Computed properties of Nb5SeO (Cmmm)

This crystal was derived from Nb5S2 (I4/mmm; itself a constructed crystal) by replacing S by O, then replacing 50% of the O by Se in an ordered pattern.

How was it computed?
r2SCAN+D3(BJ): meta-GGA DFT (our DFT code), gave the structure
HSE06+D3(BJ): hybrid DFT (our DFT code), relaxed for itself
rVV10: plane-wave DFT (our DFT code), relaxed for itself

Computing times, on virtual CPUs of a shared AMD EPYC server
Method | k-points | One run
r2SCAN+D3(BJ) (our DFT code) | 7×7×7 | 2.8 min on 1 CPU
r2SCAN+D3(BJ) (VASP) | 7×7×7 | not given
rVV10 (our DFT code) | 7×7×7 | 1.8 min on 1 CPU
MVS (VASP) | 7×7×7 | not given
r2SCAN+rVV10 (our DFT code) | 7×7×7 | 74 s on 2 CPUs
HSE06+D3(BJ) (our DFT code) | 7×7×7 | 74 s on 16 CPUs
One run is the wall time to compute the 14-atom cell from scratch, at fixed geometry with those k-points, plus any analysis of its bands, orbitals and charges, which differs between methods.

An atom moved by 1.2 Å as the cell relaxed, so its bonds may not be those that it was built with. The cell's proportions changed by 26% as it relaxed. HSE06+D3(BJ) (our DFT code): In tests on layered crystals, this functional made a layer's own lattice about 1% too small, and put the layers about 3% too close. HSE06+D3(BJ) tends to make a metal's bands too wide and its moments too large, so a GGA is often nearer to measurement. The density of states is a broadened average over interpolated bands, and can be 20% or more from the value at the Fermi level itself.

Where are the atoms?
The crystal is orthorhombic (Cmmm). Its primitive cell in POSCAR format:
Nb5SeO
1.0
-3.1769 3.1769 0
-3.1998 -3.1998 0
-1.5999 -1.5999 12.1277
Se O Nb
2 2 10
Direct
0 0.6993 0.6013
0 0.3007 0.3987
0.5 0.156 0.688
0.5 0.844 0.312
0 0 0
0.5 0.5 0
0 0.858 0.2841
0.5 0.3582 0.2836
0.5 0.6418 0.7164
0 0.142 0.7159
0 0.5698 0.8604
0.5 0.0661 0.8679
0.5 0.9339 0.1321
0 0.4302 0.1396

What does the calculation predict?
Property | r2SCAN+D3(BJ) | HSE06+D3(BJ) | rVV10
Formation energy (eV/atom) | −0.745 | −0.703 | −0.675
Volume per atom (Å³) | 17.61 | 15.90 | 18.52
Density of states within 0.4 eV of E_F (states/eV per atom) | 0.66 | 0.51 | 0.76

It has no band gap in r2SCAN+D3(BJ), and the states at the Fermi level are mainly Nb d. It has none in HSE06+D3(BJ) either.